Relaxed structures from a DFT study of Si on N's site in InAl7N8 (Cm)

They can include metastable forms and reference structures, such as a clean host or a free molecule. Learned potentials proposed many of the starting structures, and made any amorphous part.

A periodic cell (Al28In4N31Si, net moment 1 μB), relaxed in HSE06:
64
Lattice="-5.0701 6.3149 5.4776 5.0701 6.3149 -5.4776 -5.1002 6.3149 -5.4806" pbc="T T T"
Al 0.01 11.015 -8.136
N -0.716 9.444 -7.414
Al -2.61 9.429 -7.282
Al -2.509 12.631 -7.323
N -0.596 12.624 -7.3
Al -2.606 15.837 -7.247
N -3.015 6.318 -5.473
Si 1.787 6.343 -5.463
Al -0.565 6.36 -5.462
In 0.038 9.394 -5.465
Al -5.11 9.506 -5.464
N -3.197 9.466 -5.489
N 2.138 9.522 -5.455
In -5.049 12.625 -5.489
N -2.952 12.622 -5.491
Al -5.081 15.745 -5.458
Al -0.034 12.626 -5.45
N -3.169 15.789 -5.448
Al -2.523 11.006 -4.614
Al -2.521 14.226 -4.585
Al -2.693 7.93 -4.483
N -5.757 10.958 -4.486
N -0.649 11.129 -4.512
N -5.746 14.298 -4.484
N -0.848 7.862 -4.398
N -5.638 8.06 -4.42
N -5.597 17.195 -4.423
Al 2.668 8.135 -4.302
N -3.189 10.963 -2.847
Al 0.002 11.029 -2.768
N -3.176 14.231 -2.793
N -3.178 4.71 -2.652
N 1.91 4.707 -2.674
Al -0.026 4.753 -2.735
Al -5.075 7.922 -2.659
N -3.198 7.903 -2.65
Al -0.036 7.885 -2.723
Al -5.118 11.046 -2.741
Al -5.112 14.2 -2.735
N 1.895 7.944 -2.599
Al -2.5 12.565 -2.163
N -0.627 12.624 -2.045
N -0.692 6.313 -1.95
N -5.789 9.496 -1.931
Al -7.701 12.63 -1.875
N -5.818 12.628 -1.902
Al -2.487 3.131 -1.818
N -0.581 3.147 -1.824
Al -2.584 6.31 -1.807
Al -2.491 9.477 -1.825
N -0.582 9.484 -1.807
N -3.155 6.311 0.027
N -2.935 9.411 0.017
In -5.035 9.545 0.012
In -0.129 12.631 -0.013
Al -2.525 4.777 0.949
Al -2.52 7.845 0.946
N -5.719 7.811 0.966
Al -7.73 11.03 0.997
N -5.864 11.133 1.049
Al -2.339 10.805 1.105
N -3.181 4.732 2.744
Al -5.072 7.904 2.708
N -3.182 7.893 2.734

A periodic cell (Al28In4N31Si, charge +3), relaxed in HSE06:
64
Lattice="-5.0701 6.3149 5.4776 5.0701 6.3149 -5.4776 -5.1002 6.3149 -5.4806" pbc="T T T"
Al 0.114 11.076 -7.98
N -0.757 9.499 -7.471
Al -2.49 12.64 -7.256
N -0.575 12.661 -7.27
Al -2.616 15.805 -7.322
Al -2.644 9.386 -7.167
Al -0.906 6.374 -5.517
In 0.009 9.437 -5.488
N 2.116 9.396 -5.469
In -5.085 12.638 -5.482
N -2.983 12.652 -5.453
N -3.142 15.75 -5.497
N -3.215 9.446 -5.407
Al -2.542 11.041 -4.598
Al -2.535 14.216 -4.552
N -0.788 7.854 -4.454
N -5.79 10.961 -4.496
N -0.661 11.159 -4.522
N -5.808 14.36 -4.511
N -5.674 8.025 -4.441
Al -2.658 7.971 -4.411
Al 2.649 7.976 -4.373
N -5.269 17.228 -4.401
Al -0.022 7.871 -2.758
N -3.21 10.995 -2.845
Al -5.13 11.055 -2.762
Al -0.044 11.053 -2.777
Al -5.137 14.245 -2.763
N -3.216 14.26 -2.77
Al 0.124 4.795 -2.71
Al -5.071 7.933 -2.667
N 1.899 7.873 -2.688
N -3.096 4.726 -2.626
N -3.182 7.936 -2.608
N 2.005 4.679 -2.49
Al -2.666 12.609 -2.069
N -0.663 6.314 -1.975
N -5.797 9.505 -1.952
Al -7.7 12.607 -1.967
N -0.753 12.634 -2.003
N -0.555 3.189 -1.852
N -5.805 12.664 -1.914
Al -2.453 3.128 -1.822
Al -2.529 6.341 -1.795
Al -2.475 9.547 -1.85
N -0.577 9.478 -1.849
Al 0.027 9.383 -0.07
In -0.111 12.682 -0.059
Al -0.028 3.202 0.023
Al -5.097 6.342 0.049
N -3.152 6.349 0.028
In -5.114 9.516 -0.007
N -2.879 9.799 0.045
N -7.956 12.589 0.021
Si -3.436 11.817 0.131
Al -2.55 4.733 0.927
N -5.03 11.42 0.874
N -5.719 7.839 0.995
Al -2.56 7.892 0.957
Al -8.294 10.985 0.994
Al -1.981 10.67 1.514
N -3.218 4.723 2.719
Al -5.107 7.914 2.739
N -3.21 7.896 2.746

A periodic cell (Al28In4N31Si, charge +2, net moment 3 μB), relaxed in HSE06:
64
Lattice="-5.0701 6.3149 5.4776 5.0701 6.3149 -5.4776 -5.1002 6.3149 -5.4806" pbc="T T T"
Al 0.002 11.03 -8.139
N -0.726 9.457 -7.426
Al -2.611 9.43 -7.262
Al -2.499 12.628 -7.307
N -0.592 12.628 -7.293
Al -2.611 15.826 -7.262
N -2.901 6.313 -5.475
Si 1.667 6.313 -5.451
In 0.019 9.432 -5.478
Al -5.096 9.509 -5.468
N -3.183 9.473 -5.463
N 2.123 9.512 -5.469
In -5.065 12.628 -5.489
N -2.964 12.628 -5.484
Al -5.096 15.748 -5.468
N -3.183 15.784 -5.463
Al -0.848 6.313 -5.449
Al -0.035 12.628 -5.443
Al -2.528 11.027 -4.596
Al -2.528 14.229 -4.596
Al -2.653 7.97 -4.456
N -5.753 10.948 -4.479
N -0.659 11.141 -4.49
N -5.754 14.308 -4.479
N -0.777 7.84 -4.423
N -5.634 8.025 -4.444
N -5.634 17.231 -4.444
Al 2.719 8.214 -4.315
N -3.177 11.011 -2.782
Al 0.006 11.026 -2.76
N -3.177 14.246 -2.782
N -3.185 4.709 -2.659
N 1.91 4.717 -2.67
Al -0.026 4.752 -2.721
Al -5.068 7.911 -2.661
N -3.185 7.917 -2.659
Al -0.026 7.874 -2.721
N 1.91 7.91 -2.67
Al -5.112 11.037 -2.737
Al -5.112 14.219 -2.737
Al -2.448 12.628 -2.225
N -0.695 6.313 -1.955
N -0.619 12.628 -1.998
N -5.796 9.484 -1.949
Al -7.681 12.628 -1.929
N -5.762 12.628 -1.868
Al -2.476 3.145 -1.822
N -0.571 3.151 -1.816
Al -2.583 6.313 -1.812
Al -2.476 9.481 -1.822
N -0.571 9.475 -1.816
N -3.158 6.313 0.019
N -2.947 9.429 0.009
In -5.051 9.51 -0.001
In -0.015 12.628 -0.011
Al -2.523 4.785 0.934
Al -2.523 7.841 0.934
N -5.729 7.8 0.987
Al -7.723 10.971 1.021
N -5.847 11.102 1.055
Al -2.351 10.727 1.162
N -3.172 4.731 2.733
Al -5.064 7.915 2.717
N -3.172 7.896 2.733

A periodic cell (Al28In4N31Si, charge +5), relaxed in DD-RSH-CAM:
64
Lattice="-5.0701 6.3149 5.4776 5.0701 6.3149 -5.4776 -5.1002 6.3149 -5.4806" pbc="T T T"
In -0.073 12.613 -10.897
Al -0.055 11.034 -8.118
Al -2.623 9.468 -7.25
N -0.749 9.483 -7.348
Al -2.538 12.612 -7.266
N -0.633 12.613 -7.218
Al -2.623 15.758 -7.25
N -2.864 6.298 -5.441
N -3.25 9.414 -5.438
In -0.065 9.481 -5.391
N 2.038 9.469 -5.421
N -3.022 12.612 -5.395
Al -0.06 12.613 -5.408
N -3.25 15.811 -5.438
Al -0.808 6.298 -5.322
Al -2.715 10.944 -4.618
Al -2.715 14.281 -4.618
N -0.772 7.839 -4.374
Al -2.646 7.94 -4.415
N -5.767 7.98 -4.407
Al 2.575 8.082 -4.352
N -5.766 10.915 -4.445
N -5.766 14.311 -4.445
N -5.766 17.246 -4.407
N -0.829 11.213 -4.302
Al -1.704 12.612 -3.166
N 1.861 4.74 -2.659
Al -0.07 4.75 -2.664
Al -0.07 7.844 -2.663
N 1.86 7.856 -2.658
Al -5.21 10.938 -2.719
Al -5.21 14.289 -2.72
N -3.235 4.658 -2.638
Al -5.125 7.878 -2.641
N -3.235 7.937 -2.638
Al 0.105 10.935 -2.638
N -3.191 11.206 -2.618
N -3.191 14.019 -2.62
N -0.372 12.612 -1.96
N -0.768 6.297 -1.917
N -5.819 9.428 -1.872
Al -2.511 3.117 -1.753
N -0.61 3.142 -1.76
Al -2.649 6.297 -1.784
Al -2.511 9.478 -1.752
N -0.61 9.452 -1.76
Al -7.817 12.613 -1.849
N -5.453 12.614 -1.72
Si -3.6 12.614 -1.487
In -0.046 6.298 0.015
Al -0.077 3.13 0.06
N -3.204 6.298 0.077
In -5.135 9.43 0.086
N -3.031 9.442 0.056
Al -0.077 9.466 0.06
Al -2.535 4.739 0.957
Al -2.535 7.857 0.957
Al -2.495 10.828 1.125
Al -7.716 10.97 1.062
N -5.842 11.072 1.103
N -5.899 7.698 1.175
N -3.1 4.691 2.773
N -3.099 7.904 2.773
Al -4.964 7.974 2.839

A periodic cell (Al28In4N31Si, charge +4, net moment 1 μB), relaxed in DD-RSH-CAM:
64
Lattice="-5.0701 6.3149 5.4776 5.0701 6.3149 -5.4776 -5.1002 6.3149 -5.4806" pbc="T T T"
Al 0.128 11.148 -8.009
N -0.812 9.545 -7.552
Al -2.489 12.627 -7.309
N -0.579 12.689 -7.273
Al -2.609 15.807 -7.344
Al -2.726 9.415 -7.14
Al -0.876 6.38 -5.503
In 4.954 6.372 -5.518
N 2.09 9.426 -5.492
In -0.023 9.47 -5.521
N -3.006 12.65 -5.485
N -3.112 15.739 -5.506
N -3.233 9.475 -5.386
Al -0.048 12.652 -5.439
Al -2.563 11.07 -4.569
Al -2.531 14.195 -4.555
N -0.784 7.874 -4.475
N -5.795 10.999 -4.489
N -0.685 11.169 -4.522
N -5.883 14.475 -4.489
N -5.702 8.042 -4.444
Al -2.649 7.983 -4.413
Al 2.623 8.019 -4.396
N -5.227 17.224 -4.428
Al -0.02 7.884 -2.78
N -3.213 11.03 -2.789
Al -5.132 11.076 -2.754
Al -0.04 11.067 -2.784
Al -5.132 14.248 -2.751
N -3.217 14.251 -2.755
N 2.038 4.674 -2.655
Al 0.115 4.793 -2.713
N 1.896 7.879 -2.711
Al -5.075 7.956 -2.678
N -3.093 4.738 -2.637
N -3.182 7.955 -2.611
N -0.656 6.329 -1.983
N -5.798 9.523 -1.97
Al -2.626 12.617 -2.024
N -0.738 12.642 -1.993
N -0.577 9.487 -1.864
Al -7.692 12.613 -1.945
N -5.788 12.685 -1.899
Al -2.451 3.149 -1.829
N -0.545 3.198 -1.843
Al -2.524 6.35 -1.817
Al -2.474 9.557 -1.83
Al 0.086 9.402 -0.128
Al -0.049 3.222 0.041
N -3.169 6.323 0.003
In -0.012 6.37 0
In -5.177 9.498 -0.016
N -7.938 12.594 0.026
N -2.887 9.814 0.096
Si -3.375 11.617 0.353
Al -2.557 4.735 0.925
Al -2.633 7.813 0.948
N -5.042 11.39 0.881
N -5.719 7.82 1.007
Al -8.279 10.984 0.984
Al -1.726 10.135 1.636
N -3.214 4.738 2.719
Al -5.113 7.916 2.747
N -3.21 7.907 2.75

A periodic cell (Al28In4N31Si, charge +3, net moment 2 μB), relaxed in DD-RSH-CAM:
64
Lattice="-5.0701 6.3149 5.4776 5.0701 6.3149 -5.4776 -5.1002 6.3149 -5.4806" pbc="T T T"
Al 0.021 11.05 -8.024
N -0.73 9.459 -7.431
Al -2.471 12.641 -7.271
N -0.577 12.654 -7.269
Al -2.604 15.816 -7.276
Al -2.608 9.403 -7.213
Al -0.984 6.383 -5.488
In 4.954 6.382 -5.523
In 0.014 9.444 -5.468
N 2.123 9.483 -5.482
In -5.066 12.61 -5.494
N -2.963 12.635 -5.463
N -3.171 15.748 -5.478
N -3.216 9.473 -5.437
Si 1.533 5.989 -5.194
Al -2.539 11.041 -4.569
Al -2.518 14.22 -4.563
N -5.77 10.952 -4.47
N -0.668 11.163 -4.492
N -5.748 14.298 -4.473
N -0.826 7.865 -4.437
N -5.701 8.04 -4.437
Al -2.683 8 -4.416
N -5.374 17.213 -4.439
Al 2.624 8.13 -4.349
Al -0.034 7.872 -2.751
N -3.199 11.005 -2.76
Al -0.023 11.039 -2.763
N -3.179 14.243 -2.756
N -3.161 4.716 -2.653
Al 0.134 4.803 -2.728
Al -5.087 7.931 -2.658
N 1.9 7.9 -2.659
Al -5.13 11.046 -2.732
Al -5.107 14.22 -2.731
N 2.047 4.699 -2.625
N -3.204 7.918 -2.636
Al -2.562 12.617 -2.106
N -0.674 6.3 -1.987
Al -7.7 12.606 -1.963
N -0.698 12.642 -2.006
N -0.547 3.206 -1.87
N -5.793 9.502 -1.92
N -5.792 12.648 -1.867
Al -2.459 3.153 -1.834
Al -2.561 6.316 -1.813
Al -2.474 9.48 -1.81
N -0.576 9.468 -1.842
Al 0.011 9.339 -0.058
Al -0.029 3.211 0.017
N -3.149 6.295 0.019
N -2.85 9.409 0.041
In -4.983 9.525 -0.005
N -7.985 12.586 0.028
Al -5.094 6.337 0.054
N -4.992 11.477 0.849
Al -2.533 4.753 0.93
Al -2.513 7.803 0.945
N -5.713 7.856 0.984
Al -8.339 10.975 0.989
Al -2.119 10.588 1.26
N -3.199 4.718 2.732
Al -5.079 7.927 2.716
N -3.187 7.885 2.748

A periodic cell (Al28In4N31Si, charge +2, net moment 1 μB), relaxed in DD-RSH-CAM:
64
Lattice="-5.0701 6.3149 5.4776 5.0701 6.3149 -5.4776 -5.1002 6.3149 -5.4806" pbc="T T T"
Al 0.014 11.03 -8.023
N -0.717 9.439 -7.409
Al -2.474 12.626 -7.277
N -0.576 12.646 -7.271
Al -2.609 15.814 -7.278
Al -2.599 9.393 -7.209
Al -0.927 6.387 -5.503
In 4.898 6.357 -5.513
In 0.031 9.429 -5.455
N 2.137 9.493 -5.478
In -5.056 12.604 -5.495
N -2.954 12.635 -5.464
N -3.177 15.749 -5.488
N -3.212 9.463 -5.428
Al -2.536 11.037 -4.567
Al -2.515 14.227 -4.573
N -5.767 10.947 -4.474
N -0.663 11.161 -4.497
N -5.742 14.278 -4.472
N -0.836 7.867 -4.428
N -5.691 8.043 -4.436
Al -2.688 7.979 -4.42
Al 2.627 8.109 -4.361
N -5.36 17.191 -4.421
N -3.203 11.004 -2.772
Al -0.038 11.045 -2.759
N -3.181 14.268 -2.792
Al 0.157 4.803 -2.738
Al -5.087 7.928 -2.657
Al -0.035 7.869 -2.75
N 1.899 7.898 -2.661
Al -5.132 11.045 -2.734
Al -5.105 14.213 -2.732
N -3.162 4.72 -2.649
N 2.048 4.671 -2.568
N -3.205 7.914 -2.631
Al -2.619 12.643 -2.075
N -0.672 6.296 -1.985
N -0.722 12.647 -2.01
N -0.552 3.206 -1.872
N -5.794 9.499 -1.917
Al -7.713 12.601 -1.949
N -5.823 12.64 -1.897
Al -2.462 3.155 -1.838
Al -2.56 6.314 -1.808
Al -2.479 9.484 -1.804
N -0.58 9.468 -1.839
Al -0.023 3.206 0.012
N -3.146 6.298 0.026
Al -0.011 9.339 -0.042
N -2.832 9.4 0.049
In -4.963 9.544 -0.001
N -7.98 12.584 0.029
Al -5.091 6.338 0.052
Si -3.466 12.348 0.211
N -4.959 11.487 0.849
Al -2.53 4.756 0.935
Al -2.508 7.815 0.957
N -5.708 7.862 0.976
Al -8.347 10.978 0.986
Al -2.179 10.718 1.228
N -3.211 4.716 2.732
Al -5.087 7.924 2.717
N -3.196 7.877 2.755

A periodic cell (Al28In4N31Si, charge +1, net moment 2 μB), relaxed in DD-RSH-CAM:
64
Lattice="-5.0701 6.3149 5.4776 5.0701 6.3149 -5.4776 -5.1002 6.3149 -5.4806" pbc="T T T"
Al 0.009 11.023 -8.137
N -0.722 9.449 -7.424
Al -2.611 9.42 -7.257
Al -2.504 12.628 -7.304
N -0.591 12.628 -7.296
Al -2.611 15.837 -7.258
N -2.914 6.313 -5.477
Al -0.774 6.314 -5.476
In 0.03 9.415 -5.475
Al -5.099 9.501 -5.462
N -3.18 9.458 -5.463
N 2.137 9.488 -5.453
In -5.061 12.628 -5.485
N -2.958 12.628 -5.483
Al -5.098 15.756 -5.462
N -3.18 15.798 -5.463
Al -0.033 12.628 -5.445
Al -2.525 11.019 -4.605
Al -2.524 14.237 -4.605
Al -2.648 7.952 -4.458
N -5.757 10.946 -4.487
N -0.654 11.135 -4.505
N -5.757 14.31 -4.487
N -0.778 7.828 -4.42
N -5.625 8.036 -4.43
N -5.624 17.22 -4.429
Al 2.708 8.143 -4.293
N -3.182 10.991 -2.83
Al -0.01 11.034 -2.766
N -3.182 14.264 -2.83
Al -0.021 4.751 -2.719
Al -5.062 7.918 -2.66
Al -0.021 7.876 -2.719
Al -5.112 11.04 -2.748
Al -5.112 14.216 -2.748
N -3.179 4.712 -2.65
N 1.909 4.694 -2.622
N -3.18 7.915 -2.65
N 1.909 7.932 -2.622
Al -2.523 12.628 -2.194
N -0.691 6.313 -1.953
N -0.648 12.628 -2.02
N -5.792 9.492 -1.946
Al -7.693 12.628 -1.927
N -5.803 12.628 -1.903
Al -2.483 3.13 -1.821
N -0.579 3.146 -1.817
Al -2.577 6.313 -1.806
Al -2.483 9.497 -1.82
N -0.579 9.48 -1.817
N -3.152 6.313 0.025
In -5.04 9.526 0.002
N -2.933 9.454 0.025
Si -3.302 12.628 -0.007
In -0.052 12.628 -0.017
Al -2.524 4.769 0.938
Al -2.523 7.857 0.937
N -5.723 7.806 0.973
Al -7.718 10.989 1.019
N -5.847 11.114 1.057
Al -2.362 10.8 1.185
N -3.187 4.733 2.732
Al -5.08 7.907 2.712
N -3.186 7.894 2.732

A periodic cell (Al28In4N31Si, charge -1), relaxed in DD-RSH-CAM:
64
Lattice="-5.0701 6.3149 5.4776 5.0701 6.3149 -5.4776 -5.1002 6.3149 -5.4806" pbc="T T T"
Al -0.004 11.009 -8.141
N -0.711 9.435 -7.405
Al -2.602 9.422 -7.264
Al -2.512 12.628 -7.347
N -0.597 12.628 -7.304
Al -2.602 15.834 -7.264
N -3.079 6.313 -5.465
Si 1.857 6.313 -5.466
In 0.05 9.369 -5.459
Al -5.097 9.51 -5.454
N -3.183 9.462 -5.472
N 2.145 9.576 -5.458
In -5.035 12.628 -5.491
N -2.936 12.628 -5.504
Al -0.032 12.628 -5.451
Al -5.097 15.747 -5.454
N -3.183 15.794 -5.472
Al -0.46 6.313 -5.424
Al -2.513 11.013 -4.607
Al -2.513 14.243 -4.608
Al -2.695 7.905 -4.486
N -5.741 10.967 -4.476
N -0.641 11.122 -4.522
N -5.741 14.289 -4.476
N -0.849 7.832 -4.403
N -5.629 8.085 -4.411
Al 2.666 8.128 -4.377
N -5.629 17.171 -4.411
N -3.173 10.994 -2.843
Al 0.009 11.036 -2.777
N -3.173 14.262 -2.844
Al -0.03 4.748 -2.734
Al -5.074 7.932 -2.663
Al -0.03 7.878 -2.734
Al -5.102 11.06 -2.728
Al -5.102 14.196 -2.728
N -3.195 4.718 -2.647
N 1.904 4.676 -2.63
N -3.195 7.909 -2.647
N 1.904 7.95 -2.63
Al -2.489 12.628 -2.131
N -0.601 12.628 -2.081
N -0.693 6.313 -1.948
N -5.781 9.507 -1.928
N -5.818 12.628 -1.875
Al -2.492 3.134 -1.819
N -0.582 3.144 -1.817
Al -2.589 6.313 -1.806
Al -2.492 9.493 -1.819
N -0.582 9.482 -1.817
Al -7.704 12.628 -1.842
N -3.153 6.313 0.031
N -2.925 9.365 0.019
In -5.02 9.572 0.018
In -0.229 12.628 -0.011
Al -2.511 4.793 0.953
N -5.711 7.819 0.956
Al -2.511 7.834 0.953
Al -7.766 11.036 0.992
Al -2.404 10.813 1.1
N -5.919 11.11 1.075
N -3.171 4.737 2.742
Al -5.062 7.906 2.701
N -3.171 7.889 2.742

A periodic cell (Al28In4N31Si, net moment 1 μB), relaxed in DD-RSH-CAM:
64
Lattice="-5.0701 6.3149 5.4776 5.0701 6.3149 -5.4776 -5.1002 6.3149 -5.4806" pbc="T T T"
Al 0.008 11.014 -8.139
N -0.718 9.443 -7.417
Al -2.611 9.429 -7.281
Al -2.509 12.632 -7.324
N -0.596 12.625 -7.299
Al -2.607 15.836 -7.247
N -3.012 6.318 -5.472
Si 1.792 6.344 -5.465
Al -0.568 6.354 -5.457
In 0.036 9.391 -5.464
Al -5.108 9.506 -5.461
N -3.194 9.466 -5.489
N 2.139 9.524 -5.452
In -5.052 12.626 -5.489
N -2.951 12.622 -5.492
Al -5.082 15.747 -5.457
Al -0.034 12.627 -5.447
N -3.17 15.79 -5.449
Al -2.522 11.007 -4.614
Al -2.52 14.226 -4.588
Al -2.691 7.931 -4.48
N -5.755 10.957 -4.484
N -0.65 11.13 -4.511
N -5.746 14.301 -4.482
N -0.851 7.858 -4.398
N -5.636 8.064 -4.418
N -5.603 17.192 -4.422
Al 2.673 8.131 -4.308
N -3.185 10.97 -2.848
Al 0.003 11.03 -2.769
N -3.175 14.228 -2.796
N 1.912 4.705 -2.676
Al -0.028 4.755 -2.736
Al -5.073 7.924 -2.66
Al -0.036 7.882 -2.727
Al -5.117 11.047 -2.74
Al -5.114 14.199 -2.734
N -3.181 4.708 -2.649
N -3.198 7.905 -2.648
N 1.899 7.947 -2.605
Al -2.494 12.567 -2.157
N -0.622 12.624 -2.05
N -0.693 6.313 -1.951
N -5.79 9.497 -1.934
Al -7.702 12.629 -1.877
N -5.823 12.628 -1.899
Al -2.486 3.129 -1.815
N -0.581 3.148 -1.824
Al -2.585 6.31 -1.808
Al -2.49 9.48 -1.824
N -0.582 9.482 -1.809
N -3.153 6.311 0.028
N -2.935 9.409 0.019
In -5.038 9.548 0.013
In -0.138 12.633 -0.012
Al -2.522 4.777 0.948
Al -2.518 7.845 0.945
N -5.72 7.81 0.967
Al -7.732 11.028 1
Al -2.341 10.803 1.103
N -5.871 11.131 1.053
N -3.18 4.731 2.742
Al -5.072 7.904 2.707
N -3.183 7.893 2.733

A periodic cell (Al28In4N31Si, charge +3), relaxed in DD-RSH-CAM:
64
Lattice="-5.0701 6.3149 5.4776 5.0701 6.3149 -5.4776 -5.1002 6.3149 -5.4806" pbc="T T T"
Al 0.11 11.075 -7.983
N -0.757 9.499 -7.472
Al -2.487 12.64 -7.256
N -0.573 12.66 -7.269
Al -2.617 15.808 -7.316
Al -2.643 9.388 -7.17
Al -0.911 6.371 -5.512
In 0.007 9.436 -5.486
N 2.118 9.404 -5.468
In -5.086 12.638 -5.484
N -2.981 12.651 -5.456
N -3.147 15.75 -5.494
N -3.212 9.446 -5.41
Al -2.54 11.041 -4.601
Al -2.536 14.215 -4.554
N -0.792 7.85 -4.453
N -5.788 10.959 -4.493
N -0.661 11.16 -4.519
N -5.808 14.361 -4.508
N -5.672 8.032 -4.438
Al -2.656 7.973 -4.412
Al 2.658 8.003 -4.361
N -5.273 17.225 -4.4
Al -0.023 7.869 -2.759
N -3.208 10.996 -2.849
Al -5.13 11.054 -2.761
Al -0.042 11.054 -2.777
Al -5.138 14.245 -2.761
N -3.214 14.257 -2.772
Al 0.129 4.796 -2.714
Al -5.069 7.934 -2.666
N 1.9 7.878 -2.686
N -3.104 4.725 -2.625
N -3.181 7.937 -2.611
N 2.009 4.678 -2.494
Al -2.659 12.606 -2.078
N -0.664 6.313 -1.979
N -5.799 9.505 -1.954
Al -7.701 12.607 -1.965
N -0.749 12.634 -2.006
N -0.555 3.19 -1.853
Al -2.473 9.548 -1.852
N -5.811 12.664 -1.911
Al -2.453 3.13 -1.821
Al -2.53 6.339 -1.799
N -0.576 9.478 -1.849
Al 0.024 9.383 -0.068
In -0.12 12.682 -0.054
Al -0.025 3.204 0.025
N -3.15 6.35 0.027
In -5.115 9.512 -0.007
N -2.881 9.796 0.043
N -7.957 12.586 0.025
Al -5.096 6.341 0.051
Si -3.441 11.803 0.125
Al -2.546 4.736 0.928
N -5.028 11.419 0.87
N -5.721 7.835 0.998
Al -2.556 7.886 0.96
Al -8.304 10.982 0.996
Al -1.983 10.67 1.508
N -3.216 4.724 2.72
Al -5.107 7.914 2.738
N -3.21 7.895 2.747

A periodic cell (Al28In4N31Si, charge +2, net moment 3 μB), relaxed in DD-RSH-CAM:
64
Lattice="-5.0701 6.3149 5.4776 5.0701 6.3149 -5.4776 -5.1002 6.3149 -5.4806" pbc="T T T"
Al 0.003 11.029 -8.14
N -0.727 9.457 -7.429
Al -2.611 9.429 -7.261
Al -2.498 12.628 -7.307
N -0.592 12.628 -7.294
Al -2.611 15.827 -7.261
N -2.899 6.313 -5.474
Si 1.674 6.313 -5.452
In 0.016 9.431 -5.477
Al -5.096 9.508 -5.466
N -3.182 9.472 -5.462
N 2.124 9.514 -5.467
In -5.067 12.628 -5.489
N -2.963 12.628 -5.485
Al -5.096 15.748 -5.466
N -3.182 15.784 -5.462
Al -0.855 6.313 -5.447
Al -0.036 12.628 -5.442
Al -2.528 11.028 -4.598
Al -2.528 14.229 -4.598
Al -2.651 7.971 -4.454
N -5.754 10.946 -4.478
N -0.66 11.143 -4.489
N -5.754 14.31 -4.478
N -0.78 7.837 -4.422
N -5.635 8.029 -4.442
N -5.635 17.227 -4.442
Al 2.723 8.225 -4.31
N -3.176 11.012 -2.785
Al 0.006 11.027 -2.761
N -3.176 14.244 -2.785
N -3.186 4.708 -2.658
N 1.911 4.714 -2.67
Al -0.028 4.753 -2.723
Al -5.068 7.912 -2.662
N -3.186 7.918 -2.658
Al -0.028 7.873 -2.723
N 1.911 7.913 -2.67
Al -5.113 11.037 -2.738
Al -5.113 14.219 -2.738
Al -2.444 12.628 -2.236
N -0.695 6.313 -1.957
N -5.797 9.485 -1.951
N -0.618 12.628 -2.002
Al -7.682 12.628 -1.93
N -5.766 12.628 -1.867
Al -2.476 3.145 -1.82
N -0.571 3.151 -1.817
Al -2.583 6.313 -1.813
Al -2.476 9.481 -1.82
N -0.571 9.475 -1.817
N -3.156 6.313 0.02
N -2.946 9.427 0.011
In -5.054 9.51 0
In -0.019 12.628 -0.009
Al -2.521 4.786 0.933
Al -2.521 7.841 0.933
N -5.73 7.798 0.989
Al -7.721 10.97 1.023
N -5.85 11.105 1.056
Al -2.347 10.716 1.167
N -3.172 4.731 2.733
Al -5.064 7.914 2.717
N -3.172 7.895 2.733
